Relaxed structures: amorphous Hf51Ti35Lu14 oxide

A learned potential made each cell by melting and quenching, and DFT then relaxed it at 0 K.

A cell of the glass, with its volume free (Hf17Lu4O64Ti12), relaxed in r2SCAN+rVV10:
97
Lattice="10.3187 0 0 0 10.3187 0 0 0 10.3187" pbc="T T T"
O 9.153 5.955 0.043
O 3.897 7.05 0.081
Hf 6.762 1.895 0.291
O 3.494 9.531 0.269
Lu 1.232 8.955 0.351
O 6.383 10.213 0.451
O 8.733 1.265 0.641
Hf 7.208 5.63 0.677
O 3.08 1.868 0.762
Ti 4.067 5.395 1.157
O 0.686 4.055 1.48
O 9.421 9.443 1.487
O 5.685 2.879 1.73
Ti 9.924 5.391 1.794
O 8.203 4.367 1.939
O 0.396 7.204 1.87
O 5.515 8.235 1.939
Ti 3.953 2.204 2.271
O 5.859 5.598 2.326
O 1.924 9.493 2.302
O 0.676 1.464 2.391
O 8.149 6.909 2.433
Ti 9.198 0.989 2.488
O 3.393 4.125 2.529
O 4.652 0.423 2.71
O 7.235 1.238 2.651
O 3.529 6.688 2.835
Ti 9.468 8.145 2.826
Hf 3.757 8.777 2.816
Hf 7.167 3.265 3.322
O 9.096 2.507 3.597
O 10.151 5.165 3.635
Hf 6.374 7.217 3.596
Ti 1.434 0.294 3.729
O 2.783 1.804 3.718
Lu 0.832 3.226 3.836
O 7.653 9.049 3.841
O 9.972 9.995 3.874
Hf 6.161 0.177 4.089
O 5.246 3.574 4.338
Hf 3.825 5.179 4.267
O 5.066 8.655 4.453
O 9.991 7.561 4.621
O 2.527 9.18 4.596
O 7.57 4.496 4.936
O 6.817 1.844 5.142
O 5.337 6.19 5.203
O 4.503 0.657 5.333
O 2.288 5.999 5.294
O 7.667 7.045 5.305
O 2.68 3.663 5.364
Hf 9.254 5.563 5.371
O 1.311 1.323 5.477
Hf 1.521 7.811 5.659
Ti 3.201 1.856 5.792
Hf 8.715 8.901 5.79
O 10.307 3.895 5.904
Ti 6.141 3.532 6.032
O 6.621 9.771 6.241
O 9.016 0.553 6.384
O 0.287 9.01 6.675
Hf 4.463 9.462 6.711
O 4.68 2.733 6.846
O 0.381 6.374 6.799
Hf 1.569 4.582 6.937
Ti 7.456 1.07 6.969
Hf 6.605 6.58 7.004
O 2.937 8.151 7.12
O 7.614 2.926 7.191
O 2.999 0.551 7.319
Lu 0.685 0.661 7.474
O 5.845 4.79 7.474
O 8.38 5.478 7.525
O 8.215 7.942 7.545
O 3.277 5.48 7.78
O 2.43 3.038 8.102
O 5.217 7.601 8.076
Ti 8.875 3.706 8.41
O 9.959 2.264 8.579
Hf 9.769 6.836 8.595
Ti 3.183 7.023 8.628
O 4.898 9.977 8.599
O 7.587 0.695 8.743
Hf 4.388 3.864 8.667
O 0.287 4.681 8.67
O 1.485 7.218 9.242
O 9.874 8.824 9.283
O 1.588 0.561 9.508
Ti 3.499 0.698 9.452
O 5.017 2.101 9.461
O 7.676 3.666 9.808
Lu 1.287 2.956 10.03
O 5.459 5.037 10.144
Hf 8.27 9.626 10.108
O 7.202 7.703 10.154
Hf 5.355 8.573 10.15
O 3.074 4.445 10.264

A cell of the glass, with its volume free (Hf17Lu6O65Ti11), relaxed in r2SCAN+rVV10:
99
Lattice="10.643 0 0 0 10.643 0 0 0 10.643" pbc="T T T"
O 9.986 1.643 0.144
Hf 10.595 5.542 0.48
O 1.896 6.39 0.478
O 6.68 10.419 0.542
O 10.086 7.591 0.552
O 1.551 0.149 1.05
O 5.772 8.21 1.2
Hf 1.04 2.158 1.337
O 5.085 2.252 1.288
O 6.593 5.599 1.256
O 1.113 4.195 1.544
O 8.981 9.881 1.624
O 9.078 4.858 1.748
O 7.619 1.649 1.75
Lu 5.007 4.404 1.899
Ti 7.324 9.122 1.928
O 4.457 10.359 1.9
O 3.929 6.225 2.319
Ti 2.129 6.391 2.29
Ti 5.658 0.985 2.442
O 8.259 7.538 2.504
O 1.879 8.255 2.603
Hf 10.213 8.292 2.557
Ti 7.777 5.651 2.7
O 0.255 6.315 2.663
O 10.231 2.304 2.784
O 2.378 1.937 2.861
Lu 4.394 8.3 3.013
Hf 8.814 0.989 3.154
Lu 1.991 10.443 3.172
O 6.906 10.26 3.268
O 6.471 4.496 3.55
Lu 0.005 4.311 3.649
O 10.395 10.165 3.625
O 4.915 2.257 3.742
O 2.288 4.902 4.037
O 6.06 7.514 4.062
O 3.665 9.937 4.312
O 8.83 5.364 4.418
O 7.855 2.034 4.581
Hf 3.007 2.884 4.551
O 9.942 7.935 4.627
O 3.434 7.505 4.872
O 1.012 2.831 5.049
Hf 6.159 3.234 5.1
O 4.28 4.034 5.686
O 1.379 10.213 5.721
Ti 5.719 7.55 5.804
Hf 10.094 9.611 5.759
O 9.928 1.046 5.946
Hf 2.807 5.923 5.865
O 5.914 1.359 6.023
Hf 9.22 6.556 5.973
O 2.955 1.603 6.12
O 0.616 5.76 6.067
Hf 3.111 9.201 6.127
O 8.113 9.978 6.222
Ti 1.094 1.582 6.409
O 5.226 9.194 6.548
Hf 7.964 1.333 6.625
O 4.78 6.23 6.626
O 7.389 7.347 6.583
O 7.312 3.382 6.82
O 2.395 7.622 7.194
O 9.789 8.258 7.295
O 9.25 5.181 7.434
O 0.655 3.144 7.541
Hf 4.9 0.687 7.581
Ti 0.51 5.013 7.817
O 2.408 5.148 7.847
O 3.197 10.255 7.872
Hf 7.525 9.002 7.99
O 0.785 0.726 8.24
O 4.723 2.559 8.241
Lu 4.549 4.738 8.204
O 6.84 0.404 8.27
O 8.925 1.964 8.426
Hf 8.104 3.955 8.585
O 6.595 5.123 8.847
Ti 0.145 2.21 9.116
O 0.411 6.442 9.104
O 5.868 8.804 9.207
Hf 2.43 7.312 9.26
O 8.179 7.46 9.276
O 8.926 9.874 9.319
O 4.239 6.555 9.397
Ti 9.941 8.237 9.413
O 1.025 8.977 9.378
O 10.074 4.145 9.624
Hf 2.191 10.639 9.717
O 4.353 0.632 9.87
O 7.006 2.635 9.95
O 1.795 2.167 10.051
Ti 5.153 2.475 10.09
Lu 6.249 6.779 10.128
Hf 8.141 0.942 10.344
O 4.485 4.095 10.391
O 3.301 8.91 10.35
Ti 4.998 9.599 10.631

A cell of the glass, with its volume free (Hf17Lu4O64Ti12), relaxed in r2SCAN+rVV10:
97
Lattice="10.4549 0 0 0 10.4549 0 0 0 10.4549" pbc="T T T"
O 7.331 1.999 0.186
Hf 1.345 3.723 0.186
O 2.685 5.369 0.228
Ti 4.494 5.532 0.243
Hf 1.295 7.165 0.158
O 0.575 9.167 0.229
O 8.913 10.338 0.214
O 5.489 4.038 0.328
O 5.361 7.29 0.278
Hf 7.655 3.886 0.609
O 3.013 0.082 0.909
Lu 4.72 2.023 0.934
O 9.667 3.67 1.075
O 1.016 1.72 1.262
Lu 4.106 8.714 1.416
O 5.976 10.087 1.376
Ti 9.482 9.263 1.598
O 7.88 8.054 1.675
O 7.439 5.374 1.936
O 2.355 7.323 1.917
O 10.313 7.435 2.061
O 1.564 4.248 2.178
O 4.589 5.595 2.219
O 6.53 2.889 2.427
Ti 2.164 0.776 2.521
O 3.55 1.887 2.821
Ti 10.365 3.387 2.809
O 0.45 9.936 2.763
O 8.514 10.301 2.841
Hf 8.732 6.482 3.113
Hf 2.871 5.465 3.271
O 5.04 8.313 3.286
O 9.09 2.172 3.417
Hf 6.01 4.596 3.391
Hf 6.852 9.201 3.371
O 2.811 9.618 3.518
O 9.544 4.726 3.569
Hf 1.254 8.168 3.559
O 5.993 0.525 3.857
O 1.137 1.804 3.85
Ti 7.254 1.789 3.967
O 6.965 6.128 4.249
O 4.217 4.265 4.278
Hf 9.974 0.575 4.374
O 2.787 7.132 4.429
O 8.53 8.106 4.399
O 1.727 4.421 4.718
O 0.217 6.722 4.662
Lu 2.947 2.589 4.877
O 6.881 3.318 4.929
Hf 4.109 8.875 5.107
O 8.208 0.707 5.309
O 0.487 9.302 5.293
O 6.295 8.849 5.388
O 3.345 0.53 5.797
Ti 9.696 7.769 6.005
Ti 1.218 5.489 6.134
Hf 6.597 6.875 6.103
O 4.617 7.171 6.192
O 0.297 1.379 6.275
O 5.889 4.942 6.516
O 6.109 1.543 6.639
O 8.482 6.347 6.655
O 2.701 8.573 6.765
Hf 1.699 10.273 6.793
O 3.418 2.985 6.943
Ti 6.759 3.268 6.913
Lu 7.099 10.135 6.995
O 0.227 4.295 7.097
O 2.725 5.586 7.065
O 8.934 8.966 7.161
O 0.342 6.903 7.256
Ti 4.271 4.62 7.412
O 4.959 9.678 7.54
Ti 9.814 2.157 7.723
O 8.422 3.544 7.707
Hf 4.445 1.372 7.828
O 6.353 7.373 8.107
Hf 4.165 7.867 8.077
O 8.618 0.912 8.194
Hf 9.494 5.514 8.244
O 5.473 3.263 8.257
O 2.713 0.544 8.421
O 0.467 10.158 8.423
O 4.506 5.788 8.816
Ti 9.378 9.401 9.029
O 0.44 2.353 9.194
O 7.317 9.306 9.221
O 9.289 7.569 9.47
O 5.313 0.85 9.598
O 7.87 5.372 9.632
O 2.855 7.992 9.688
O 0.412 5.446 9.785
Hf 7.223 7.325 9.936
Hf 1.521 0.636 10.027
O 2.947 2.584 10.203
Ti 6.916 0.279 10.404

A cell of the glass, with its volume free (Hf17Lu4O64Ti12), relaxed in r2SCAN+rVV10:
97
Lattice="10.5676 0 0 0 10.5676 0 0 0 10.5676" pbc="T T T"
Hf 1.463 5.817 0.026
O 0.979 1.56 0.097
O 8.18 6.494 0.088
Hf 6.143 7.557 0.569
Ti 3.459 9.512 0.604
O 8.979 0.975 0.742
O 3.385 2.799 0.82
O 6.389 0.998 0.889
Lu 0.477 10.034 0.921
O 9.543 8.554 1.096
O 9.464 3.542 1.175
Ti 4.104 4.856 1.233
O 5.658 3.696 1.299
O 2.167 8.337 1.314
O 5.179 9.212 1.476
O 2.893 0.302 1.605
Ti 1.974 1.958 1.634
Hf 7.541 2.893 1.571
O 0.017 5.924 1.555
O 4.79 6.486 1.561
Ti 9.05 6.986 1.722
O 2.446 5.339 1.837
O 7.223 7.261 2.282
O 0.678 0.65 2.677
Hf 6.179 0.011 2.786
O 1.289 3.088 2.921
O 7.933 4.357 2.952
Hf 10.102 4.392 3.019
Lu 2.151 7.1 3.162
O 7.023 1.873 3.25
O 9.143 6.372 3.527
O 4.753 0.499 3.907
O 9.502 2.576 3.869
Ti 7.186 6.381 4.046
O 7.436 9.805 4.077
Ti 0.514 1.606 4.232
O 0.863 5.508 4.237
O 0.517 8.102 4.219
O 3.035 8.772 4.317
O 5.91 7.658 4.466
Hf 7.666 3.152 4.758
O 6.391 4.875 4.773
O 3.385 6.104 4.821
O 2.225 0.824 4.977
O 10.322 0.263 5.272
O 3.567 3.285 5.32
Hf 10.081 6.715 5.42
Hf 1.454 9.455 5.437
Hf 4.09 1.397 5.492
O 9.084 4.645 5.467
O 8.102 7.323 5.5
Hf 4.247 7.791 5.606
O 0.808 3.092 5.692
Hf 2.135 4.702 5.699
Ti 7.192 8.979 5.655
O 6.076 2.369 6.013
Lu 5.078 4.464 6.43
O 8.651 2.317 6.484
O 5.496 9.331 6.585
O 0.081 8.201 6.688
O 0.487 5.415 6.844
O 8.146 9.913 6.823
Ti 10.087 3.802 6.865
O 2.738 8.386 6.928
O 5.176 6.614 6.991
Hf 9.752 0.462 7.247
O 3.799 0.599 7.329
O 3.18 5.063 7.392
O 1.149 10.388 7.392
O 6.908 4.516 7.567
Hf 7.092 2.499 7.942
O 0.307 2.217 8.06
O 8.243 7.054 8.181
Ti 4.954 10.048 8.314
Hf 1.196 8.466 8.382
O 5.031 2.962 8.485
O 9.09 4.162 8.613
O 6.328 0.617 8.708
Lu 2.166 1.149 8.731
Hf 4.129 6.43 8.674
O 8.667 1.344 8.814
Ti 7.651 5.53 8.891
O 9.876 9.62 9.059
O 2.385 7.113 9.278
O 4.69 8.498 9.46
O 5.959 6.111 9.629
O 0.031 7.153 9.606
Ti 9.007 8.048 9.557
O 1.936 9.784 9.795
O 4.076 0.505 9.862
Hf 9.962 2.79 9.932
O 0.873 4.141 9.935
O 7.21 2.918 10.035
O 3.54 5.069 10.115
Ti 7.74 0.346 10.184
O 7.421 9.084 10.249
Hf 5.081 2.276 10.323

A cell of the glass, with its volume free (Hf17Lu6O65Ti11), relaxed in r2SCAN+rVV10:
99
Lattice="10.6267 0 0 0 10.6267 0 0 0 10.6267" pbc="T T T"
Ti 7.662 1.62 0.079
O 2.112 5.948 0.325
O 2.22 8.684 0.365
O 9.597 1.138 0.536
Hf 6.206 8.021 0.526
O 7.034 6.225 0.554
O 4.12 3.027 0.883
O 4.478 6.626 0.96
O 1.929 0.83 1.051
Ti 9.345 9.439 1.099
Lu 5.538 4.642 1.154
O 9.477 7.712 1.204
Ti 3.372 10.181 1.21
O 1.18 3.177 1.417
O 7.51 9.489 1.359
O 10.565 5.32 1.546
Hf 8.699 5.856 1.674
O 4.874 9.003 1.769
Ti 0.318 1.339 1.86
O 7.319 1.473 1.942
Hf 2.646 7.272 1.962
Hf 2.927 2.404 2.295
O 10.475 10.122 2.429
O 4.157 0.793 2.461
O 7.55 4.218 2.471
Lu 6.09 10.523 2.781
O 2.529 9.157 2.909
O 9.954 2.548 3.138
O 1.061 6.993 3.226
Lu 0.596 4.552 3.333
O 5.158 4.57 3.313
O 7.539 6.935 3.266
O 1.486 1.429 3.466
Hf 7.992 2.377 3.596
O 2.655 3.981 3.553
O 3.677 6.818 3.61
O 9.317 5.528 3.884
Hf 0.967 8.853 4.11
Hf 6.821 5.24 4.174
O 6.497 1.291 4.515
O 6.465 9.268 4.496
O 9.512 8.865 4.598
Hf 3.737 5.154 4.747
Ti 8.818 7.232 4.787
O 8.995 0.966 4.873
Lu 4.375 8.49 4.901
Hf 0.263 1.614 5.06
O 7.84 3.69 5.14
O 5.426 6.502 5.301
O 0.183 3.692 5.421
O 3.87 10.54 5.447
O 1.04 10.401 5.534
O 2.154 8.047 5.651
Hf 7.784 10.186 5.726
O 4.919 3.948 5.906
Ti 9.303 4.727 5.894
O 7.734 6.063 5.862
O 10.249 6.472 5.933
O 2.405 2.021 6.091
O 2.196 5.122 6.118
Lu 5.221 1.742 6.215
Ti 2.559 0.299 6.604
O 7.97 8.267 6.702
Ti 6.213 6.947 6.941
Hf 1.337 6.772 7.024
O 5.289 8.553 6.993
O 6.57 0.256 7.1
O 0.142 1.854 7.125
Hf 1.472 3.475 7.416
O 9.324 4.297 7.583
O 4.335 6.21 7.596
O 9.181 10.38 7.576
Ti 4.855 4.435 7.799
O 4.108 0.662 7.872
O 6.07 2.984 8.054
O 3.374 3.296 8.127
O 6.708 5.572 8.115
O 10.567 7.859 8.271
Ti 8.895 8.775 8.308
O 1.498 10.442 8.43
O 1.246 5.248 8.52
O 2.417 7.777 8.487
Hf 5.461 9.901 8.582
Hf 10.319 1.066 8.9
Hf 7.84 4.07 8.934
O 8.603 2.14 9.093
O 0.817 2.778 9.337
O 7.369 8.729 9.362
Ti 1.248 8.914 9.364
Lu 4.621 2.148 9.636
Hf 3.658 6.531 9.649
O 4.945 8.139 9.596
O 4.673 4.783 9.695
O 6.425 0.661 9.862
O 10.09 9.662 9.93
O 9.178 4.798 10.28
O 4.124 10.625 10.283
Hf 0.632 4.54 10.451
O 6.79 3.23 10.574

A cell of the glass, with its volume free (Hf17Lu4O64Ti12), relaxed in r2SCAN+rVV10:
97
Lattice="10.4506 0 0 0 10.4506 0 0 0 10.4506" pbc="T T T"
Hf 1.733 2.891 0.178
O 1.757 6.691 0.232
O 9.457 0.595 0.396
O 7.223 7.188 0.716
O 0.182 4.017 0.804
O 9.889 8.498 0.936
O 5.305 2.747 1.118
Hf 8.141 9.574 1.11
Ti 8.221 5.656 1.151
Hf 5.312 0.665 1.308
Ti 2.855 7.603 1.272
O 6.001 9.2 1.306
Ti 0.489 10.331 1.289
O 3.463 0.132 1.44
O 7.49 3.908 1.429
O 2.648 4.269 1.448
Ti 4.402 4.605 1.385
O 4.558 6.418 1.376
O 1.336 1.524 1.676
O 9.822 6.268 1.784
Ti 0.822 5.077 2.097
O 7.276 0.807 2.267
O 1.639 9.094 2.253
Hf 6.116 7.543 2.601
O 1.604 6.783 2.718
O 7.442 5.92 2.837
Ti 0.02 7.946 2.788
O 9.768 10.046 2.807
O 4.1 8.026 3.008
O 7.829 8.666 2.982
Lu 6.511 2.947 3.131
Hf 2.7 0.932 3.217
O 4.803 1.323 3.306
O 4.768 4.362 3.291
O 0.38 4.34 3.657
O 2.643 2.84 4.077
Hf 8.174 10.427 4.149
O 9.564 6.9 4.231
Ti 2.937 8.017 4.394
O 1.115 0.746 4.462
O 6.226 6.946 4.542
O 3.428 10.04 4.569
Ti 7.894 6.003 4.699
O 1.109 8.293 4.664
O 9.259 2.032 4.828
O 7.253 4.201 4.756
O 2.563 5.963 4.827
O 6.776 1.57 4.906
Hf 0.763 2.692 4.923
Ti 3.674 4.487 4.873
O 6.314 9.517 4.876
Ti 5.139 0.376 4.982
Hf 0.575 6.278 5.549
O 9.147 9.536 5.655
O 9.181 5.156 6.007
O 4.812 5.49 6.011
O 3.682 8.03 6.015
Hf 7.951 2.845 6.106
O 1.135 4.341 6.222
Lu 0.919 9.844 6.279
O 3.808 3.366 6.414
Hf 5.526 7.447 6.383
O 7.674 7.065 6.518
O 4.765 0.825 6.723
O 1.319 1.89 6.797
O 0.652 7.573 7.067
O 7.87 0.891 7.245
Hf 8.292 8.947 7.437
O 6.846 4.199 7.624
O 6.187 9.058 7.589
Hf 3.146 1.844 7.697
O 9.275 3.051 7.653
Hf 4.817 4.563 7.848
Ti 0.657 3.775 7.928
Hf 8.483 5.616 7.918
O 2.662 10.222 7.903
O 10.019 9.922 8.115
O 5.388 6.567 8.224
Hf 6.136 0.689 8.294
O 5.147 2.533 8.532
O 0.004 5.368 8.513
O 2.436 3.759 8.685
O 8.774 7.448 8.74
Hf 9.251 1.192 8.899
O 0.421 2.28 9.28
Lu 0.402 7.682 9.285
O 7.615 9.69 9.483
O 7.394 1.759 9.637
O 2.98 1.524 9.742
Lu 5.804 8.145 9.712
Ti 3.005 10.093 9.708
O 8 5.02 9.795
O 5.027 10.43 9.772
Hf 6.641 3.518 10.044
O 4.96 4.677 9.98
O 3.678 8.366 10.213
O 1.305 9.629 10.159
